Relaxed structures from a DFT study of these cases:
- bis(acetylacetonato)dioxomolybdenum adsorbed on a full inhibitor layer of bis(dimethylamino)dimethylsilane (bound by SiMe2(NMe2)2 → SiC6H17N2* + ½ H2; 2.0 per nm²) on bare Mo(110)
- the reaction MoO2(acac)2 → C10H13MoO6* + H* (by C-H scission; MoO2(acac)2 = bis(acetylacetonato)dioxomolybdenum) at a full inhibitor layer of bis(dimethylamino)dimethylsilane (bound by SiMe2(NMe2)2 → SiC6H17N2* + ½ H2; 2.0 per nm²) on bare Mo(110)
- the reaction MoO2(acac)2 → MoO(acac)2* + O* (MoO2(acac)2 = bis(acetylacetonato)dioxomolybdenum) at a full inhibitor layer of bis(dimethylamino)dimethylsilane (bound by SiMe2(NMe2)2 → SiC6H17N2* + ½ H2; 2.0 per nm²) on bare Mo(110)
- the reaction MoO2(acac)2 → MoO2(acac)2* (between the inhibitors; MoO2(acac)2 = bis(acetylacetonato)dioxomolybdenum) at a full inhibitor layer of bis(dimethylamino)dimethylsilane (bound by SiMe2(NMe2)2 → SiC6H17N2* + ½ H2; 2.0 per nm²) on bare Mo(110)
- the reaction [C6H17N2Si]* + MoO2(acac)2 → acac* + [C6H17N2Si]MoO2(acac)* (MoO2(acac)2 = bis(acetylacetonato)dioxomolybdenum) at a full inhibitor layer of bis(dimethylamino)dimethylsilane (bound by SiMe2(NMe2)2 → SiC6H17N2* + ½ H2; 2.0 per nm²) on bare Mo(110)
- bis(acetylacetonato)dioxomolybdenum adsorbed on a full inhibitor layer of bis(dimethylamino)dimethylsilane (bound by SiMe2(NMe2)2 → SiC6H17N2* + ½ H2; 2.0 per nm²), less one molecule per cell, on bare Mo(110)
- the reaction MoO2(acac)2 → C10H13MoO6* + H* (by C-H scission; MoO2(acac)2 = bis(acetylacetonato)dioxomolybdenum) at a full inhibitor layer of bis(dimethylamino)dimethylsilane (bound by SiMe2(NMe2)2 → SiC6H17N2* + ½ H2; 2.0 per nm²), less one molecule per cell, on bare Mo(110)

They can include metastable forms and reference structures, such as a clean host or a free molecule. Learned potentials proposed many of the starting structures, and made any amorphous part.

A slab (C28H65Mo89N6O6Si3), relaxed in r2SCAN+rVV10 with the first 44 atoms held:
197
Lattice="12.9631 0 0 -6.1003 11.8623 0 0 0 30" pbc="T T F"
Mo 6.482 0 6
Mo 9.15 0.539 6
Mo 11.819 1.078 6
Mo 1.525 1.618 6
Mo 4.194 2.157 6
Mo 6.863 2.696 6
Mo 9.532 3.235 6
Mo -0.762 3.774 6
Mo 1.906 4.314 6
Mo 4.575 4.853 6
Mo 7.244 5.392 6
Mo -3.05 5.931 6
Mo -0.381 6.47 6
Mo 2.288 7.01 6
Mo 4.957 7.549 6
Mo 7.625 8.088 6
Mo -2.669 8.627 6
Mo 0 9.166 6
Mo 2.669 9.706 6
Mo 5.338 10.245 6
Mo -4.957 10.784 6
Mo -2.288 11.323 6
Mo 0 0 8.223
Mo 2.669 0.539 8.223
Mo 5.338 1.078 8.223
Mo 8.007 1.618 8.223
Mo 10.676 2.157 8.223
Mo 0.381 2.696 8.223
Mo 3.05 3.235 8.223
Mo 5.719 3.774 8.223
Mo 8.388 4.314 8.223
Mo -1.906 4.853 8.223
Mo 0.763 5.392 8.223
Mo 3.431 5.931 8.223
Mo 6.1 6.47 8.223
Mo 8.769 7.01 8.223
Mo -1.525 7.549 8.223
Mo 1.144 8.088 8.223
Mo 3.813 8.627 8.223
Mo 6.482 9.166 8.223
Mo -3.813 9.706 8.223
Mo -1.144 10.245 8.223
Mo 1.525 10.784 8.223
Mo 4.194 11.323 8.223
Mo 6.873 2.687 10.428
Mo -0.379 6.458 10.444
Mo 2.261 7.023 10.42
Mo 5.36 10.237 10.44
Mo -4.972 10.794 10.439
Mo 6.481 0.004 10.461
Mo 9.165 0.545 10.477
Mo 11.813 1.077 10.47
Mo 1.543 1.626 10.469
Mo 4.202 2.155 10.455
Mo 9.517 3.233 10.476
Mo -0.788 3.76 10.464
Mo 1.909 4.32 10.468
Mo 4.559 4.848 10.454
Mo 7.255 5.406 10.478
Mo -3.043 5.941 10.477
Mo 4.941 7.541 10.467
Mo 7.631 8.094 10.477
Mo -2.678 8.619 10.484
Mo -0.007 9.165 10.46
Mo 2.671 9.716 10.458
Mo -2.291 11.313 10.463
Mo 5.654 3.796 12.54
Mo 0.807 5.376 12.545
Mo 2.685 0.561 12.568
Mo 5.336 1.092 12.581
Mo 7.978 1.646 12.636
Mo 0.37 2.702 12.565
Mo 8.408 4.346 12.588
Mo -1.931 4.834 12.588
Mo 3.459 5.905 12.62
Mo 6.112 6.512 12.627
Mo -1.491 7.507 12.647
Mo 1.168 8.058 12.56
Mo 3.812 8.603 12.564
Mo 6.483 9.174 12.573
Mo -3.756 9.707 12.631
Mo -1.149 10.298 12.635
Mo 1.543 10.719 12.632
Mo 4.144 11.322 12.61
Mo 6.852 11.854 12.586
Mo 10.712 2.117 12.741
Mo 2.999 3.188 12.743
Mo 8.707 7.048 12.762
C 4.926 5.318 14.317
H 5.554 4.347 14.428
C -2.652 10.057 14.607
C 3.1 10.935 14.606
H 5.633 6.08 14.748
H -1.554 10.317 14.709
H 2.01 10.662 14.72
H 5.74 11.507 14.779
H 0.79 2.927 14.86
H -2.281 5.507 14.942
N 7.958 1.685 15.033
H 8.82 3.611 14.965
N -1.405 7.435 15.018
H 7.732 9.575 15.039
H -0.023 1.01 15.128
N 10.87 1.521 15.149
H 5.875 1.643 15.116
H 0.702 7.407 15.136
H 3.6 10.105 15.124
N 2.809 3.407 15.178
H 7.071 3.57 15.224
H 1.119 4.663 15.161
H -0.536 5.548 15.243
H 3.702 7.612 15.206
N 8.628 7.633 15.204
H 6.59 8.216 15.173
H -3.13 10.875 15.162
H -0.01 9.024 15.316
H 6.614 0.057 15.357
C 11.979 0.555 15.389
H 2.422 1.351 15.437
C 1.386 3.647 15.448
Si 9.347 0.664 15.519
C 8.01 3.083 15.485
C -1.48 6.038 15.474
Si -2.779 8.473 15.537
C 7.552 8.612 15.529
C 6.714 1.117 15.59
H 4.122 1.786 15.59
H -1.027 3.28 15.592
C -0.138 7.972 15.571
Si 3.837 4.794 15.726
C 3.114 2.106 15.826
H 9.034 5.644 15.845
H 7.337 6.092 15.813
C 11.149 2.68 16.04
C 8.341 6.453 16.046
H 10.279 3.314 16.156
C 3.365 7.447 16.236
H 12.034 0.251 16.44
N 2.89 6.083 16.394
H 2.553 8.158 16.433
H 1.13 3.464 16.5
H 8.151 3.166 16.575
H -1.652 5.958 16.559
H 7.487 8.795 16.61
H 6.656 1.266 16.678
H -0.103 7.847 16.663
H 2.979 2.158 16.91
H 5.529 3.301 16.861
H 4.192 7.691 16.924
H 11.484 2.342 17.026
C 4.902 4.149 17.134
H 8.378 6.708 17.114
O -4.479 11.337 17.2
C 9.271 0.491 17.39
C -2.632 8.644 17.396
H 5.562 4.958 17.468
H -1.843 9.358 17.646
C 2.318 5.877 17.717
H 2.389 11.647 17.682
H 10.221 0.114 17.776
H -3.553 9.049 17.817
H 9.073 1.438 17.901
H 1.991 4.845 17.855
H 1.442 6.523 17.853
H -2.401 7.7 17.9
H 4.293 3.845 17.988
O 0.56 1.815 18.236
H 3.034 6.11 18.522
H 4.079 9.769 18.574
Mo 1.183 0.275 18.655
O 6.304 11.058 18.753
H 5.511 1.791 18.875
H 5.299 8.599 19.044
O 3.025 1.017 19.105
C 4.721 9.457 19.401
C 4.024 0.564 19.781
O -4.158 10.398 19.775
C 5.674 10.554 19.76
C 5.177 1.516 19.878
H 4.109 9.145 20.245
H 6.011 1.097 20.436
H 4.84 2.438 20.358
H -3.045 8.114 20.385
C -3.061 10.236 20.379
C -2.023 11.186 20.403
O 0.679 0.682 20.736
H -1.121 10.937 20.944
C -2.888 8.929 21.095
C 5.851 10.934 21.083
C 12.851 0.067 21.507
H -1.908 8.827 21.557
H 5.238 10.45 21.831
H -3.663 8.838 21.86
C -0.058 0.457 22.955
H -0.19 1.537 23.039
H 0.935 0.228 23.348
H 6.054 11.811 23.556

A slab (C28H65Mo89N6O6Si3), relaxed in r2SCAN+rVV10 with the first 44 atoms held:
197
Lattice="12.9631 0 0 -6.1003 11.8623 0 0 0 30" pbc="T T F"
Mo 6.482 0 6
Mo 9.15 0.539 6
Mo 11.819 1.078 6
Mo 1.525 1.618 6
Mo 4.194 2.157 6
Mo 6.863 2.696 6
Mo 9.532 3.235 6
Mo -0.762 3.774 6
Mo 1.906 4.314 6
Mo 4.575 4.853 6
Mo 7.244 5.392 6
Mo -3.05 5.931 6
Mo -0.381 6.47 6
Mo 2.288 7.01 6
Mo 4.957 7.549 6
Mo 7.625 8.088 6
Mo -2.669 8.627 6
Mo 0 9.166 6
Mo 2.669 9.706 6
Mo 5.338 10.245 6
Mo -4.957 10.784 6
Mo -2.288 11.323 6
Mo 0 0 8.223
Mo 2.669 0.539 8.223
Mo 5.338 1.078 8.223
Mo 8.007 1.618 8.223
Mo 10.676 2.157 8.223
Mo 0.381 2.696 8.223
Mo 3.05 3.235 8.223
Mo 5.719 3.774 8.223
Mo 8.388 4.314 8.223
Mo -1.906 4.853 8.223
Mo 0.763 5.392 8.223
Mo 3.431 5.931 8.223
Mo 6.1 6.47 8.223
Mo 8.769 7.01 8.223
Mo -1.525 7.549 8.223
Mo 1.144 8.088 8.223
Mo 3.813 8.627 8.223
Mo 6.482 9.166 8.223
Mo -3.813 9.706 8.223
Mo -1.144 10.245 8.223
Mo 1.525 10.784 8.223
Mo 4.194 11.323 8.223
Mo 6.873 2.687 10.429
Mo -0.379 6.458 10.444
Mo 2.261 7.024 10.421
Mo 5.361 10.237 10.441
Mo -4.972 10.794 10.439
Mo 6.482 0.004 10.461
Mo 9.165 0.544 10.477
Mo 11.813 1.076 10.47
Mo 1.544 1.627 10.47
Mo 4.201 2.155 10.456
Mo 9.518 3.233 10.475
Mo -0.788 3.76 10.464
Mo 1.909 4.32 10.469
Mo 4.559 4.848 10.455
Mo 7.255 5.406 10.479
Mo -3.044 5.941 10.477
Mo 4.941 7.541 10.467
Mo 7.631 8.094 10.475
Mo -2.678 8.619 10.483
Mo -0.007 9.166 10.459
Mo 2.672 9.716 10.458
Mo -2.291 11.313 10.463
Mo 5.652 3.796 12.542
Mo 0.808 5.376 12.543
Mo 2.686 0.561 12.569
Mo 5.334 1.093 12.582
Mo 7.979 1.646 12.636
Mo 0.371 2.702 12.563
Mo 8.41 4.346 12.587
Mo -1.933 4.835 12.59
Mo 3.461 5.904 12.62
Mo 6.113 6.513 12.624
Mo -1.494 7.509 12.642
Mo 1.169 8.059 12.559
Mo 3.812 8.604 12.564
Mo 6.483 9.174 12.573
Mo -3.757 9.708 12.629
Mo -1.149 10.298 12.634
Mo 1.543 10.717 12.632
Mo 4.144 11.323 12.611
Mo 6.85 11.857 12.587
Mo 10.711 2.118 12.741
Mo 2.999 3.19 12.748
Mo 8.708 7.048 12.761
C 4.933 5.324 14.319
H 5.574 4.362 14.429
C -2.655 10.054 14.606
C 3.104 10.935 14.606
H 5.633 6.095 14.743
H -1.556 10.311 14.709
H 2.014 10.659 14.72
H 5.744 11.51 14.782
H 0.79 2.95 14.881
H -2.301 5.512 14.931
N 7.957 1.681 15.035
H 8.814 3.609 14.972
N -1.409 7.432 15.01
H 7.721 9.564 15.016
H -0.023 1.017 15.127
H 5.874 1.632 15.107
H 0.698 7.406 15.126
H 3.605 10.105 15.123
N 10.87 1.522 15.152
N 2.815 3.418 15.184
H 7.065 3.563 15.232
H 1.132 4.685 15.171
H -0.549 5.536 15.187
H 3.718 7.615 15.183
N 8.624 7.627 15.197
H 6.584 8.203 15.169
H -3.132 10.872 15.163
H -0.016 9.019 15.316
H 6.617 0.049 15.355
C 11.981 0.558 15.391
H 2.419 1.364 15.448
Si 9.348 0.662 15.521
C 8.005 3.078 15.492
C 1.394 3.668 15.461
C -1.483 6.032 15.451
Si -2.784 8.468 15.532
C 7.545 8.605 15.517
C 6.712 1.109 15.586
H 4.121 1.791 15.593
H -1.027 3.279 15.602
C -0.143 7.966 15.567
Si 3.85 4.8 15.731
C 3.115 2.116 15.832
H 7.338 6.081 15.806
H 9.037 5.644 15.858
C 11.147 2.679 16.046
C 8.337 6.45 16.045
H 10.277 3.314 16.16
C 3.377 7.463 16.214
H 12.039 0.255 16.442
N 2.913 6.099 16.392
H 2.56 8.172 16.398
H 1.145 3.494 16.517
H -1.627 5.938 16.539
H 8.146 3.157 16.582
H 7.484 8.799 16.597
H 6.648 1.262 16.674
H -0.108 7.836 16.657
H 2.986 2.171 16.917
H 5.528 3.293 16.87
H 4.201 7.723 16.901
H 11.479 2.34 17.033
C 4.91 4.148 17.14
H 8.362 6.714 17.112
O -4.468 11.332 17.174
C 9.269 0.485 17.392
C -2.637 8.624 17.392
H 5.577 4.95 17.474
H -1.852 9.34 17.65
C 2.319 5.912 17.707
H 2.377 11.65 17.681
H 10.214 0.091 17.774
H 1.42 6.53 17.809
H -3.559 9.02 17.819
H 9.087 1.432 17.907
H 2.025 4.874 17.872
H -2.403 7.675 17.884
H 4.298 3.85 17.995
O 0.592 1.799 18.248
H 3.01 6.197 18.517
Mo 1.208 0.251 18.643
H 4.067 9.776 18.614
O 6.327 11.047 18.749
H 5.592 1.698 18.934
H 5.319 8.6 18.974
O 3.056 0.986 19.095
C 4.751 9.436 19.395
O -4.135 10.37 19.748
C 4.029 0.55 19.816
C 5.711 10.527 19.757
C 5.184 1.497 19.928
H 4.831 2.453 20.321
H 4.182 9.085 20.253
H -2.966 8.107 20.411
C -3.065 10.226 20.407
C -2.041 11.187 20.47
H 5.973 1.108 20.568
O 0.721 0.65 20.737
C -2.912 8.923 21.135
C 5.904 10.888 21.082
H -1.161 10.955 21.054
C 12.911 0.015 21.509
H -1.977 8.856 21.688
H -3.754 8.797 21.82
H 5.304 10.39 21.831
C 0.029 0.371 22.966
H -0.114 1.447 23.081
H 1.035 0.145 23.328
H 6.162 11.7 23.571

A slab (C28H65Mo89N6O6Si3, net moment 0.6 μB), relaxed in r2SCAN+rVV10 with the first 44 atoms held:
197
Lattice="12.9631 0 0 -6.1003 11.8623 0 0 0 30" pbc="T T F"
Mo 6.482 0 6
Mo 9.15 0.539 6
Mo 11.819 1.078 6
Mo 1.525 1.618 6
Mo 4.194 2.157 6
Mo 6.863 2.696 6
Mo 9.532 3.235 6
Mo -0.762 3.774 6
Mo 1.906 4.314 6
Mo 4.575 4.853 6
Mo 7.244 5.392 6
Mo -3.05 5.931 6
Mo -0.381 6.47 6
Mo 2.288 7.01 6
Mo 4.957 7.549 6
Mo 7.625 8.088 6
Mo -2.669 8.627 6
Mo 0 9.166 6
Mo 2.669 9.706 6
Mo 5.338 10.245 6
Mo -4.957 10.784 6
Mo -2.288 11.323 6
Mo 0 0 8.223
Mo 2.669 0.539 8.223
Mo 5.338 1.078 8.223
Mo 8.007 1.618 8.223
Mo 10.676 2.157 8.223
Mo 0.381 2.696 8.223
Mo 3.05 3.235 8.223
Mo 5.719 3.774 8.223
Mo 8.388 4.314 8.223
Mo -1.906 4.853 8.223
Mo 0.763 5.392 8.223
Mo 3.431 5.931 8.223
Mo 6.1 6.47 8.223
Mo 8.769 7.01 8.223
Mo -1.525 7.549 8.223
Mo 1.144 8.088 8.223
Mo 3.813 8.627 8.223
Mo 6.482 9.166 8.223
Mo -3.813 9.706 8.223
Mo -1.144 10.245 8.223
Mo 1.525 10.784 8.223
Mo 4.194 11.323 8.223
Mo 6.873 2.688 10.428
Mo -0.379 6.458 10.444
Mo 2.261 7.023 10.421
Mo 5.36 10.237 10.44
Mo -4.971 10.794 10.439
Mo 6.482 0.004 10.461
Mo 9.165 0.545 10.477
Mo 11.814 1.077 10.47
Mo 1.543 1.626 10.47
Mo 4.202 2.155 10.455
Mo 9.517 3.233 10.475
Mo -0.788 3.759 10.464
Mo 1.909 4.319 10.468
Mo 4.559 4.848 10.454
Mo 7.255 5.406 10.478
Mo -3.043 5.941 10.477
Mo 4.941 7.542 10.467
Mo 7.631 8.094 10.476
Mo -2.678 8.619 10.483
Mo -0.008 9.166 10.459
Mo 2.672 9.716 10.458
Mo -2.292 11.313 10.463
Mo 5.653 3.796 12.54
Mo 0.806 5.377 12.544
Mo 2.686 0.561 12.569
Mo 5.337 1.093 12.581
Mo 7.979 1.647 12.636
Mo 0.37 2.703 12.565
Mo 8.408 4.347 12.588
Mo -1.932 4.835 12.588
Mo 3.459 5.904 12.619
Mo 6.111 6.512 12.626
Mo -1.492 7.507 12.646
Mo 1.167 8.059 12.559
Mo 3.812 8.603 12.565
Mo 6.482 9.174 12.574
Mo -3.757 9.707 12.63
Mo -1.148 10.298 12.633
Mo 1.543 10.719 12.632
Mo 4.143 11.323 12.61
Mo 6.851 11.855 12.586
Mo 10.712 2.118 12.742
Mo 3 3.189 12.743
Mo 8.707 7.049 12.763
C 4.925 5.318 14.319
H 5.558 4.351 14.43
C -2.652 10.059 14.602
C 3.101 10.935 14.606
H -1.555 10.32 14.706
H 2.011 10.663 14.721
H 0.789 2.918 14.848
H 5.627 6.082 14.75
H 5.74 11.503 14.774
H -2.279 5.507 14.942
N 7.96 1.686 15.031
H 8.821 3.612 14.968
N -1.407 7.438 15.014
H 7.729 9.577 15.03
H -0.021 1.005 15.122
N 10.873 1.52 15.145
H 5.877 1.641 15.108
H 0.7 7.413 15.132
H 3.6 10.105 15.124
N 2.808 3.401 15.167
H 7.071 3.569 15.227
H 1.114 4.654 15.158
H -0.533 5.553 15.237
H 3.697 7.607 15.192
N 8.627 7.635 15.197
H 6.588 8.217 15.169
H -3.131 10.874 15.161
H -0.014 9.029 15.31
H 6.617 0.056 15.353
C 11.981 0.551 15.383
H 2.426 1.344 15.426
C 1.385 3.637 15.438
Si 9.35 0.665 15.519
C 8.011 3.083 15.487
C -1.478 6.041 15.471
Si -2.782 8.476 15.535
C 7.55 8.615 15.522
C 6.715 1.116 15.585
H 4.125 1.783 15.579
H -1.027 3.28 15.588
C -0.141 7.977 15.567
Si 3.832 4.79 15.723
C 3.116 2.1 15.814
H 9.032 5.647 15.84
H 7.336 6.095 15.81
C 11.155 2.676 16.039
C 8.34 6.456 16.041
H 10.283 3.307 16.164
C 3.357 7.443 16.222
H 12.038 0.247 16.434
N 2.88 6.08 16.379
H 2.546 8.155 16.418
H 1.129 3.445 16.489
H 8.151 3.162 16.577
H -1.646 5.961 16.557
H 7.487 8.801 16.603
H 6.654 1.267 16.672
H -0.107 7.855 16.658
H 2.981 2.151 16.897
H 5.521 3.299 16.864
H 4.183 7.686 16.911
H 11.499 2.335 17.021
C 4.888 4.143 17.136
H 8.378 6.713 17.108
O -4.439 11.329 17.166
C 9.272 0.497 17.389
C -2.635 8.641 17.393
H 5.541 4.952 17.481
H -1.847 9.354 17.645
C 2.286 5.88 17.694
H 2.388 11.657 17.684
H 10.222 0.119 17.776
H 1.982 4.843 17.845
H 1.393 6.506 17.805
H -3.555 9.049 17.813
H 9.077 1.447 17.896
H -2.407 7.695 17.893
H 4.273 3.829 17.983
O 0.579 1.824 18.224
H 2.981 6.146 18.507
H 4.084 9.769 18.521
Mo 1.206 0.274 18.62
O 6.305 11.062 18.694
H 5.571 1.752 18.862
H 5.304 8.6 18.993
O 3.071 1.021 19.056
C 4.726 9.459 19.347
C 5.683 10.557 19.701
C 4.045 0.565 19.756
O -4.15 10.397 19.751
C 5.216 1.496 19.862
H 4.115 9.15 20.193
H 4.891 2.43 20.327
H 6.033 1.068 20.439
H -3.047 8.125 20.409
C -3.061 10.247 20.373
C -2.023 11.194 20.4
O 0.698 0.677 20.715
H -1.131 10.95 20.96
C 5.857 10.932 21.028
C -2.9 8.948 21.11
C 12.86 0.057 21.467
H -1.927 8.852 21.588
H 5.24 10.444 21.769
H -3.686 8.869 21.865
C -0.066 0.431 22.922
H -0.209 1.508 23.017
H 0.927 0.208 23.319
H 6.047 11.77 23.511

A slab (C28H65Mo89N6O6Si3), relaxed in r2SCAN+rVV10 with the first 44 atoms held:
197
Lattice="12.9631 0 0 -6.1003 11.8623 0 0 0 30" pbc="T T F"
Mo 6.482 0 6
Mo 9.15 0.539 6
Mo 11.819 1.078 6
Mo 1.525 1.618 6
Mo 4.194 2.157 6
Mo 6.863 2.696 6
Mo 9.532 3.235 6
Mo -0.762 3.774 6
Mo 1.906 4.314 6
Mo 4.575 4.853 6
Mo 7.244 5.392 6
Mo -3.05 5.931 6
Mo -0.381 6.47 6
Mo 2.288 7.01 6
Mo 4.957 7.549 6
Mo 7.625 8.088 6
Mo -2.669 8.627 6
Mo 0 9.166 6
Mo 2.669 9.706 6
Mo 5.338 10.245 6
Mo -4.957 10.784 6
Mo -2.288 11.323 6
Mo 0 0 8.223
Mo 2.669 0.539 8.223
Mo 5.338 1.078 8.223
Mo 8.007 1.618 8.223
Mo 10.676 2.157 8.223
Mo 0.381 2.696 8.223
Mo 3.05 3.235 8.223
Mo 5.719 3.774 8.223
Mo 8.388 4.314 8.223
Mo -1.906 4.853 8.223
Mo 0.763 5.392 8.223
Mo 3.431 5.931 8.223
Mo 6.1 6.47 8.223
Mo 8.769 7.01 8.223
Mo -1.525 7.549 8.223
Mo 1.144 8.088 8.223
Mo 3.813 8.627 8.223
Mo 6.482 9.166 8.223
Mo -3.813 9.706 8.223
Mo -1.144 10.245 8.223
Mo 1.525 10.784 8.223
Mo 4.194 11.323 8.223
Mo 11.83 1.078 10.435
Mo 1.54 1.635 10.445
Mo 6.855 2.704 10.437
Mo -0.784 3.769 10.446
Mo 7.233 5.374 10.432
Mo -0.383 6.457 10.426
Mo 6.506 0.027 10.456
Mo 9.16 0.551 10.476
Mo 4.192 2.158 10.458
Mo 9.507 3.222 10.476
Mo 1.901 4.311 10.452
Mo 4.552 4.843 10.483
Mo -3.044 5.954 10.465
Mo 2.295 7.036 10.497
Mo 4.955 7.528 10.463
Mo 7.628 8.104 10.475
Mo -2.663 8.641 10.474
Mo 0.019 9.147 10.456
Mo 2.661 9.731 10.479
Mo 5.335 10.215 10.472
Mo -4.941 10.795 10.456
Mo -2.289 11.31 10.451
Mo 5.379 1.106 12.545
Mo 0.429 2.698 12.547
Mo 8.345 4.362 12.529
Mo 8.765 7.015 12.544
Mo -1.127 10.297 12.536
Mo 0.014 0.007 12.567
Mo 2.714 0.493 12.616
Mo 5.639 3.843 12.571
Mo -1.892 4.881 12.562
Mo 0.748 5.363 12.587
Mo 6.036 6.54 12.623
Mo 1.09 8.034 12.596
Mo 6.507 9.249 12.581
Mo 4.277 11.422 12.572
Mo 10.726 2.232 12.668
Mo 3.035 3.173 12.736
Mo 3.336 5.834 12.662
Mo -1.499 7.559 12.726
Mo 1.558 10.766 12.705
Mo 7.976 1.627 12.757
Mo 3.822 8.591 12.829
Mo -3.791 9.668 12.769
O 5.459 8.06 13.991
O 2.19 9.14 13.961
C -2.417 10.705 14.45
C 2.839 11.86 14.448
H -1.289 10.871 14.493
C 3.93 4.087 14.619
H 5.059 4.159 14.614
H 3.795 11.265 14.571
H 8.729 6.607 14.733
H 8.412 4.466 14.755
H 3.647 5.168 14.807
H -2.782 11.668 14.846
N 10.756 2.245 15.006
N 7.794 2.443 15.007
H 10.182 4.268 15.037
N -4.317 8.724 15.021
H 2.144 11.18 14.972
H -0.159 1.768 15.093
H 5.71 2.106 15.114
H -1.063 3.976 15.14
N -1.488 7.981 15.125
H 0.056 9.454 15.093
H 7.14 7.268 15.24
H 6.71 9.524 15.24
H 6.747 4.254 15.291
Mo 3.788 8.518 15.293
H 11.735 0.391 15.369
H 6.684 0.67 15.395
H 1.083 3.41 15.42
C 7.752 3.854 15.393
C 8.217 7.362 15.359
H 0.604 7.801 15.367
H 1.949 1.42 15.488
Si 9.208 1.493 15.468
C 10.93 3.62 15.485
H -2.566 6.208 15.546
Si -2.701 9.231 15.503
H -4.953 10.671 15.536
C 11.871 1.455 15.571
C 6.628 1.742 15.587
H 1.146 5.148 15.602
H -0.816 6.08 15.633
C -0.187 8.518 15.589
C 7.696 9.636 15.675
C -1.667 6.718 15.865
O 2.553 7.007 16.125
O 4.889 10.171 16.093
C 1.123 4.208 16.175
Si 3.736 3.473 16.41
H 8.084 4.016 16.429
H 8.461 7.113 16.405
C 2.312 1.181 16.496
H 2.368 0.095 16.57
H 10.882 3.69 16.584
O 2.32 9.476 16.625
H 11.954 1.628 16.653
N 3.624 1.757 16.724
H 6.573 1.904 16.665
O 5.178 7.706 16.684
H -0.196 8.678 16.671
H 7.621 9.397 16.741
H 0.2 4.166 16.753
H -1.701 6.885 16.951
N 2.255 4.106 17.064
H 5.441 5.107 17.08
H 1.559 1.517 17.227
H 6.828 11.481 17.163
C 9.185 1.523 17.349
C 4.9 10.504 17.33
H 4.744 0.09 17.374
H 0.475 6.15 17.404
C 2.502 6.879 17.402
C -2.726 9.402 17.386
C 5.116 4.148 17.487
H 5.997 3.516 17.572
H 9.01 2.555 17.674
C 2.539 10.046 17.738
H -3.362 10.228 17.706
H 8.383 0.912 17.761
C 4.343 1.04 17.756
H 10.114 1.188 17.804
H -1.732 9.586 17.798
C 4.878 7.338 17.865
H -3.115 8.494 17.858
H 0.618 10.94 17.925
C 6.154 11.1 17.922
C 1.155 6.703 18.038
H 5.173 1.625 18.151
H 0.724 7.696 18.176
C 3.803 10.407 18.191
C 3.588 7.01 18.274
C 1.997 3.75 18.449
H 6.949 7.519 18.368
H 4.738 4.329 18.495
H 6.684 10.329 18.49
H 12.012 0.039 18.623
H 3.69 0.793 18.609
C 1.328 10.401 18.559
H 2.303 2.725 18.698
H 0.931 3.835 18.67
C 6.005 7.288 18.86
H 0.818 9.502 18.913
H 1.23 6.234 19.017
H 2.531 4.418 19.137
H 3.897 10.83 19.182
H 6.071 6.308 19.337
H 3.422 6.813 19.325
H 1.582 11.016 19.421
H 5.824 8.025 19.648
